Relaxed surfaces of TiVC (I-42d)

Miller indices refer to the conventional cell with roughly a = 6.9 Å, c = 6.1 Å. A slab's termination, or an adsorbate's site, needn't be the most stable one. Unless it was free, the lattice is the bulk crystal's, which may come from another functional.

A (101) slab (12 C, 12 Ti and 12 V atoms), relaxed in r2SCAN with the first 12 atoms held:
36
Lattice="5.7399 0 0 -1.5937 5.5142 0 0 0 27.3432" pbc="T T F"
C 1.943 5.013 11.898
V 4.845 2.831 12.737
Ti 5.246 0.011 12.981
C 0.765 1.685 12.981
V 1.975 3.295 12.981
V 2.326 0.409 13.225
C 3.635 3.741 14.064
Ti 0.649 1.67 15.066
C 2.26 0.356 15.255
Ti 3.519 2.03 15.255
V -0.543 4.261 15.255
Ti 2.376 4.687 15.445
C -0.051 1.364 8.049
C 3.346 4.063 8.287
V -0.715 5.253 8.29
V 4.012 0.267 8.511
Ti 1.815 2.556 8.46
V 4.699 2.765 8.822
C 2.215 0.654 9.411
Ti 3.279 4.25 10.497
Ti 0.414 4.385 10.604
Ti 0.63 1.394 10.754
C 4.767 2.776 10.786
V 3.468 1.225 10.855
C -0.609 2.616 16.438
V 2.24 0.396 17.276
C 2.352 4.81 17.533
V 5.119 0.935 17.585
Ti 1.081 3.141 17.578
V 3.944 3.554 17.759
C 1.071 1.339 18.653
V 2.88 1.885 19.376
Ti 2.353 4.83 19.644
Ti -0.501 5.047 19.65
C 3.908 3.473 19.931
Ti -0.22 2.22 20.009

A (100) slab (12 C, 12 Ti and 12 V atoms), relaxed in r2SCAN:
36
Lattice="6.0489 0 0 0 6.8991 0 0 0 24.4738" pbc="T T F"
Ti 0.756 5.174 7.419
V 3.781 5.174 7.617
Ti 5.294 0.316 8.731
C 3.781 1.725 8.66
Ti 2.267 3.134 8.731
C 0.756 1.725 8.751
C 5.298 5.086 8.777
C 2.263 5.263 8.777
V 2.251 0.417 8.904
V 5.31 3.032 8.904
V 0.756 5.174 10.127
Ti 3.781 5.174 10.247
Ti 3.781 1.725 10.81
V 0.756 1.725 10.868
C 0.756 5.174 12.147
C 2.268 1.65 12.237
C 5.293 1.8 12.237
Ti 2.268 3.734 12.237
V 5.293 3.817 12.237
V 2.268 6.532 12.237
Ti 5.293 6.615 12.237
C 3.781 5.174 12.327
V 3.781 1.725 13.606
Ti 0.756 1.725 13.664
Ti 0.756 5.174 14.227
V 3.781 5.174 14.347
V 2.286 0.417 15.57
V 5.275 3.032 15.57
Ti 5.291 0.316 15.742
C 3.781 1.725 15.723
Ti 2.27 3.134 15.742
C 5.287 5.086 15.696
C 2.274 5.263 15.696
C 0.756 1.725 15.813
V 0.756 5.174 16.857
Ti 3.781 5.174 17.055

A (310) slab (20 C, 20 Ti and 20 V atoms), relaxed in r2SCAN:
60
Lattice="6.0489 0 0 -3.0245 10.9085 0 0 0 25.5565" pbc="T T F"
C 2.381 9.87 8.14
Ti 3.729 2.782 8.218
Ti -0.839 8.161 8.232
C 0.688 6.74 8.273
V 0.855 2.717 8.406
C 3.755 6.736 8.357
V 2.239 7.999 8.373
V 0.857 0.009 8.598
Ti 0.67 10.81 8.564
Ti 2.245 5.316 8.71
V -0.81 5.465 8.859
C -0.741 3.442 9.343
C 2.289 3.329 9.543
Ti 5.272 1.522 10.311
V 2.298 1.43 10.383
Ti 0.721 7.051 10.424
C 0.768 0.068 10.537
V 3.811 7.055 10.487
C 3.8 0.053 10.641
V 2.297 9.593 10.641
V 3.813 3.947 10.704
Ti 0.731 3.944 10.809
Ti -0.753 9.539 10.825
C 2.266 7.764 11.645
C -0.751 7.617 11.787
V -0.74 5.698 12.511
Ti 2.26 5.796 12.485
Ti 0.719 0.426 12.575
V 3.82 0.41 12.651
C 3.786 4.358 12.688
C 0.761 4.369 12.869
V 0.795 8.316 12.905
V 2.284 3.029 13.046
Ti 3.744 8.3 12.982
Ti -0.764 2.931 13.071
C 2.274 1.11 13.77
C 5.29 0.963 13.912
Ti 3.755 4.783 14.747
Ti -0.753 10.096 14.732
V 0.789 4.779 14.852
C 0.775 8.674 14.915
V 2.297 10.042 14.916
C -2.256 8.658 15.02
V 0.786 1.672 15.07
Ti 3.746 1.676 15.133
Ti 2.248 7.205 15.245
V -0.726 7.297 15.173
C -0.735 5.398 16.013
C 2.284 5.284 16.213
V 2.215 3.262 16.697
Ti -0.779 3.411 16.847
V -2.168 8.718 16.958
Ti 0.67 8.825 16.992
V 5.264 0.728 17.183
C 0.731 1.991 17.2
V 3.879 6.009 17.15
Ti 2.186 0.566 17.325
C 3.712 1.987 17.284
Ti 0.704 5.945 17.338
C 2.381 9.766 17.417

A (112) slab (16 C, 16 Ti and 16 V atoms), relaxed in r2SCAN with the first 24 atoms held:
48
Lattice="5.7399 0 0 0 9.7569 0 0 0 23.973" pbc="T T F"
V 4.845 5.836 9.921
V 1.975 6.36 9.921
Ti 4.795 1.016 9.952
Ti 1.925 1.423 9.952
C 3.536 2.497 10.732
C 0.765 4.937 10.671
C 3.635 7.26 10.671
C 0.666 9.699 10.732
Ti 5.246 3.456 11.451
V 2.326 3.921 11.482
V 5.196 8.275 11.482
Ti 2.376 8.741 11.451
V 0.699 0.958 12.491
V 3.569 1.482 12.491
Ti 0.649 5.895 12.522
Ti 3.519 6.301 12.522
C 2.359 0.058 13.241
C 5.229 2.381 13.241
C 2.26 4.82 13.302
C 5.13 7.376 13.302
Ti 3.97 3.862 14.022
Ti 1.1 8.334 14.022
V 1.05 3.397 14.052
V 3.92 8.799 14.052
Ti 2.936 5.685 7.564
Ti 0.066 6.511 7.564
V 3.185 0.934 7.723
V 0.315 1.506 7.723
C 2.071 2.522 7.989
C 4.782 4.799 8.039
C 1.912 7.397 8.039
C 4.94 9.674 7.989
Ti 0.842 3.992 8.802
Ti 3.712 8.204 8.802
V 3.715 3.334 8.893
V 0.845 8.862 8.893
Ti 2.23 0.977 15.135
Ti 5.099 1.462 15.135
V 2.144 5.676 15.106
V 5.014 6.52 15.106
C 3.919 5.05 15.917
C 1.049 7.146 15.917
C 1.029 2.454 16.003
C 3.899 9.742 16.003
V 0.085 4.159 16.094
V 2.955 8.037 16.094
Ti 2.793 3.447 16.496
Ti 5.663 8.749 16.496

A (301) slab (20 C, 20 Ti and 20 V atoms), relaxed in r2SCAN with the first 24 atoms held:
60
Lattice="6.8991 0 0 -3.4496 9.707 0 0 0 25.9077" pbc="T T F"
V -1.725 8.493 10.956
Ti 0.287 3.771 11.303
V 3.079 3.771 11.303
C 5.092 3.771 11.303
V 1.725 8.757 11.649
C 1.725 2.387 11.917
Ti -1.725 5.696 12.109
V 0.371 0.944 12.378
Ti 3.162 0.944 12.378
C 5.257 0.944 12.378
Ti 1.725 5.9 12.646
C -1.725 9.209 12.838
V 5.174 2.839 13.106
V -0.371 7.824 13.452
C 1.643 7.824 13.452
Ti 3.737 7.824 13.452
V 1.725 3.103 13.799
C -1.725 6.44 14.067
Ti 5.174 0.042 14.259
Ti -0.287 4.997 14.527
C 1.807 4.997 14.527
V 3.82 4.997 14.527
Ti 1.725 0.246 14.796
C 5.174 3.555 14.988
V 1.532 0.581 7.496
V 3.726 1.884 7.702
C 1.757 2.414 7.91
C 4.533 3.522 8.245
C 5.286 0.862 8.348
Ti -0.382 2.556 8.251
Ti -1.767 7.42 8.434
V 2.652 3.981 8.942
C -1.814 9.313 9.136
Ti 0.329 9.284 9.066
V 3.049 9.407 9.364
V 5.104 4.721 9.61
C 1.748 7.976 9.713
Ti 1.84 1.584 9.952
C -1.631 6.606 10.25
V 0.418 6.636 10.298
Ti 3.151 6.61 10.266
Ti 4.97 1.876 10.385
C 1.718 5.143 10.564
V 1.637 6.91 15.249
V -0.385 2.133 15.569
Ti 3.747 2.12 15.589
C 1.644 2.216 15.606
V -1.68 7.188 15.921
C 5.184 0.814 16.286
Ti 1.78 4.148 16.399
V 0.441 8.991 16.576
C -1.607 9.107 16.717
Ti 3.161 9.084 16.677
Ti 5.109 4.309 16.93
V 1.768 1.253 17.242
V 3.228 6.33 17.227
C 1.773 7.674 17.216
Ti 0.348 6.296 17.636
C -1.748 6.139 17.852
Ti -1.679 8.035 18.433
